Relaxed structures: R-3m NaYS2(0001) on I4/mmm Cs2HgO2(110)

10 cells of NaYS2(0001) on 3 of Cs2HgO2(110), with [1-210] along [1-1-1]; the film is strained by +3.4% and −4.0% in the plane and +0.5% along its normal. The learned potential PET-MAD placed the film on the substrate, for up to three pairs of terminations. DFT then relaxed up to 6 Å on each side of the interface, with the rest of the substrate held and the rest of the film rigid, and the same atoms of each slab alone.

The interface (36 Cs, 18 Hg, 30 Na, 36 O, 60 S and 30 Y atoms), relaxed in r2SCAN+rVV10:
210
Lattice="3.0814 7.2896 0 -15.4068 7.2896 0 0 0 50.4" pbc="T T F"
Cs -0.008 2.45 6.846
Cs -9.252 9.739 6.846
Cs -3.089 9.739 6.846
Cs -9.249 4.85 6.853
Cs -3.086 4.85 6.853
Cs -12.33 12.139 6.853
O -3.097 1.974 6.975
O -6.171 5.328 6.977
O -0.009 5.328 6.977
Hg -12.336 7.295 6.957
Hg -6.174 7.295 6.957
Hg -0.011 7.295 6.957
O -12.341 9.263 6.975
O -6.179 9.263 6.975
O -9.253 12.618 6.977
Hg -0.005 0.004 9.908
O -0.015 1.971 9.892
O -9.245 5.328 9.901
O -3.083 5.328 9.901
Hg -9.249 7.294 9.908
Hg -3.086 7.294 9.908
O -9.259 9.261 9.892
O -3.096 9.261 9.892
O -12.327 12.617 9.901
Cs -3.086 2.412 9.996
Cs -6.165 4.885 9.994
Cs -0.002 4.885 9.994
Cs -12.33 9.702 9.996
Cs -6.168 9.702 9.996
Cs -9.246 12.175 9.994
O -3.081 1.983 13.073
Cs 0 2.397 13.073
Cs -9.244 4.893 13.073
Cs -3.081 4.893 13.073
O -6.163 5.306 13.073
O 0 5.306 13.073
Hg -12.325 7.29 13.073
Hg -6.163 7.29 13.073
Hg 0 7.29 13.073
O -12.325 9.273 13.073
O -6.163 9.273 13.073
Cs -9.244 9.687 13.073
Cs -3.081 9.687 13.073
Cs -12.325 12.182 13.073
O -9.244 12.596 13.073
Hg 0 0 16.155
O 0 1.983 16.155
Cs -3.081 2.397 16.155
Cs -6.163 4.893 16.155
Cs 0 4.893 16.155
O -9.244 5.306 16.155
O -3.081 5.306 16.155
Hg -9.244 7.29 16.155
Hg -3.081 7.29 16.155
O -9.244 9.273 16.155
O -3.081 9.273 16.155
Cs -12.325 9.687 16.155
Cs -6.163 9.687 16.155
Cs -9.244 12.182 16.155
O -12.325 12.596 16.155
Cs -12.261 12.198 19.099
Cs -0.021 2.428 19.229
O 0.054 5.36 19.158
Hg 0.023 7.328 19.224
O -12.368 9.195 19.211
O -6.222 9.169 19.238
Cs -9.261 9.677 19.25
O -3.075 1.995 19.301
Cs -9.219 4.785 19.252
Cs -3.055 4.842 19.34
Hg -12.309 7.226 19.295
Hg -6.163 7.204 19.309
Cs -3.072 9.693 19.322
O -9.173 12.555 19.344
O -6.116 5.249 19.409
O -12.182 12.863 21.935
Cs -12.255 9.9 22.049
Cs 0.325 5.086 22.1
Hg -9.363 6.928 22.233
Hg -3.016 7.315 22.235
Hg -15.241 7.512 22.225
O -9.489 8.898 22.202
Cs -6.468 9.431 22.235
O -9.279 4.965 22.337
O -3.421 9.24 22.329
O 0.205 2.199 22.395
O -2.623 5.392 22.361
Cs -6.036 4.854 22.816
Cs -9.469 12.319 22.802
Cs -2.915 2.421 23.087
Na -9.974 8.942 24.387
Na 0.765 2.678 24.514
Na -9.534 4.596 24.53
Na -1.849 5.748 24.52
Na -3.982 8.906 24.523
S 0.463 5.112 25.888
S -5.887 7.416 25.902
S -12.325 9.528 25.902
S -8.335 10.35 25.942
S -10.826 13.223 25.944
S -1.044 1.493 26.005
S -7.45 3.767 25.976
S -3.513 4.399 26.015
S -9.925 6.74 25.989
S -1.915 8.073 25.951
Y -12.668 11.803 27.346
Y -7.728 6.012 27.445
Y -5.284 3.017 27.508
Y -1.315 3.705 27.526
Y -3.781 6.65 27.494
Y 0.252 7.359 27.456
Y -14.241 8.104 27.462
Y -6.212 9.612 27.493
Y -8.707 12.557 27.461
Y -10.239 8.9 27.598
S -3.152 2.282 29.024
S 0.911 3.07 28.959
S -9.577 4.567 28.968
S -5.611 5.254 29.003
S -1.6 5.965 29.001
S 2.414 6.677 28.97
S -12.06 7.464 29.029
S -8.034 8.196 29.013
S -4.057 8.89 29.004
S -10.534 11.133 28.996
Na -0.97 1.627 30.779
Na -7.441 3.813 30.779
Na -3.435 4.542 30.779
Na 0.571 5.271 30.779
Na -9.906 6.729 30.779
Na -5.9 7.458 30.779
Na -1.894 8.187 30.779
Na -12.371 9.645 30.779
Na -8.365 10.374 30.779
Na -10.83 13.29 30.779
S -5.292 3.059 32.55
S -1.286 3.788 32.55
S -7.757 5.975 32.55
S -3.751 6.704 32.55
S 0.254 7.433 32.55
S -14.228 8.162 32.55
S -10.222 8.891 32.55
S -6.216 9.62 32.55
S -12.687 11.807 32.55
S -8.682 12.536 32.55
Y -3.126 2.356 34.072
Y 0.88 3.085 34.072
Y -9.597 4.543 34.072
Y -5.591 5.271 34.072
Y -1.585 6 34.072
Y 2.42 6.729 34.072
Y -12.062 7.458 34.072
Y -8.056 8.187 34.072
Y -4.05 8.916 34.072
Y -10.521 11.103 34.072
S -0.962 1.651 35.594
S -7.433 3.838 35.594
S -3.427 4.567 35.594
S 0.579 5.296 35.594
S -9.898 6.753 35.594
S -5.892 7.482 35.594
S -1.886 8.211 35.594
S -12.363 9.669 35.594
S -8.357 10.398 35.594
S -10.822 13.314 35.594
Na -5.284 3.085 37.365
Na -1.278 3.813 37.365
Na -7.749 6 37.365
Na -3.743 6.729 37.365
Na 0.263 7.458 37.365
Na -14.22 8.187 37.365
Na -10.214 8.916 37.365
Na -6.208 9.645 37.365
Na -12.679 11.832 37.365
Na -8.673 12.561 37.365
S -3.102 2.386 39.148
S 0.852 3.078 39.146
S -5.567 5.302 39.148
S -1.614 5.993 39.146
S 2.444 6.76 39.148
S -12.09 7.451 39.146
S -8.032 8.217 39.148
S -4.079 8.909 39.146
S -10.497 11.133 39.148
S -6.544 11.825 39.146
Y -7.409 3.879 40.606
Y 0.602 5.337 40.606
Y -9.874 6.795 40.606
Y -1.863 8.253 40.606
Y -12.339 9.711 40.606
Y -0.977 1.652 40.716
Y -3.442 4.568 40.716
Y -5.907 7.484 40.716
Y -8.373 10.399 40.716
Y -10.838 13.315 40.716
S -5.284 3.16 42.15
S -1.227 3.907 42.212
S -7.749 6.076 42.15
S -3.692 6.823 42.212
S 0.263 7.534 42.15
S -14.169 8.281 42.212
S -10.214 8.992 42.15
S -6.157 9.739 42.212
S -12.679 11.908 42.15
S -8.622 12.654 42.212
Na 0.957 3.243 43.557
Na -9.52 4.701 43.557
Na -1.509 6.159 43.557
Na -11.985 7.617 43.557
Na -3.974 9.075 43.557

The strained slab of R-3m NaYS2(0001) alone (30 Na, 60 S and 30 Y atoms), relaxed in r2SCAN+rVV10:
120
Lattice="3.0814 7.2896 0 -15.4068 7.2896 0 0 0 32" pbc="T T F"
Na 0.802 2.929 6.517
Na -1.665 5.842 6.517
Na -12.142 7.302 6.517
Na -4.132 8.761 6.515
Na -6.595 11.676 6.516
S -0.971 1.556 7.926
S -7.492 3.723 7.862
S -3.438 4.472 7.927
S 0.521 5.182 7.864
S -9.957 6.639 7.863
S -5.903 7.387 7.926
S -1.947 8.097 7.862
S -12.422 9.556 7.863
S -8.368 10.304 7.927
S -10.833 13.219 7.927
Y -5.277 3.057 9.359
Y -7.742 5.973 9.359
Y 0.27 7.43 9.356
Y -10.207 8.889 9.359
Y -12.671 11.805 9.36
Y -1.31 3.747 9.47
Y -3.775 6.663 9.469
Y -14.251 8.121 9.47
Y -6.24 9.579 9.469
Y -8.705 12.495 9.47
S -3.153 2.325 10.928
S 0.904 3.094 10.932
S -9.573 4.551 10.932
S -5.618 5.242 10.928
S -1.562 6.01 10.931
S 2.393 6.7 10.928
S -12.038 7.467 10.932
S -8.083 8.157 10.928
S -4.027 8.925 10.931
S -10.548 11.073 10.929
Na -0.969 1.63 12.707
Na -7.439 3.817 12.707
Na -3.434 4.546 12.707
Na 0.572 5.275 12.707
Na -9.904 6.733 12.707
Na -5.899 7.462 12.707
Na -1.893 8.191 12.707
Na -12.37 9.649 12.707
Na -8.364 10.378 12.707
Na -10.829 13.294 12.707
S -5.291 3.063 14.478
S -1.285 3.792 14.478
S -7.756 5.979 14.478
S -3.75 6.708 14.478
S 0.256 7.437 14.478
S -14.226 8.166 14.478
S -10.221 8.895 14.478
S -6.215 9.624 14.478
S -12.686 11.81 14.478
S -8.68 12.539 14.478
Y -3.125 2.359 16
Y 0.881 3.088 16
Y -9.595 4.546 16
Y -5.59 5.275 16
Y -1.584 6.004 16
Y 2.422 6.733 16
Y -12.06 7.462 16
Y -8.055 8.191 16
Y -4.049 8.92 16
Y -10.52 11.107 16
S -0.96 1.655 17.522
S -7.431 3.841 17.522
S -3.425 4.57 17.522
S 0.58 5.299 17.522
S -9.896 6.757 17.522
S -5.891 7.486 17.522
S -1.885 8.215 17.522
S -12.361 9.673 17.522
S -8.356 10.402 17.522
S -10.821 13.318 17.522
Na -5.282 3.088 19.293
Na -1.277 3.817 19.293
Na -7.747 6.004 19.293
Na -3.742 6.733 19.293
Na 0.264 7.462 19.293
Na -14.218 8.191 19.293
Na -10.213 8.92 19.293
Na -6.207 9.649 19.293
Na -12.678 11.836 19.293
Na -8.672 12.565 19.293
S -3.1 2.39 21.076
S 0.853 3.081 21.074
S -5.566 5.305 21.076
S -1.612 5.997 21.074
S 2.446 6.763 21.076
S -12.089 7.455 21.074
S -8.031 8.221 21.076
S -4.077 8.913 21.074
S -10.496 11.137 21.076
S -6.542 11.829 21.074
Y -7.408 3.883 22.534
Y 0.604 5.341 22.534
Y -9.873 6.799 22.534
Y -1.861 8.257 22.534
Y -12.338 9.715 22.534
Y -0.976 1.656 22.644
Y -3.441 4.572 22.644
Y -5.906 7.487 22.644
Y -8.371 10.403 22.644
Y -10.836 13.319 22.644
S -5.282 3.164 24.078
S -1.226 3.911 24.14
S -7.747 6.08 24.078
S -3.691 6.827 24.14
S 0.264 7.538 24.078
S -14.168 8.284 24.14
S -10.213 8.996 24.078
S -6.156 9.742 24.14
S -12.678 11.912 24.078
S -8.621 12.658 24.14
Na 0.958 3.247 25.485
Na -9.519 4.705 25.485
Na -1.507 6.163 25.485
Na -11.984 7.621 25.485
Na -3.972 9.079 25.485
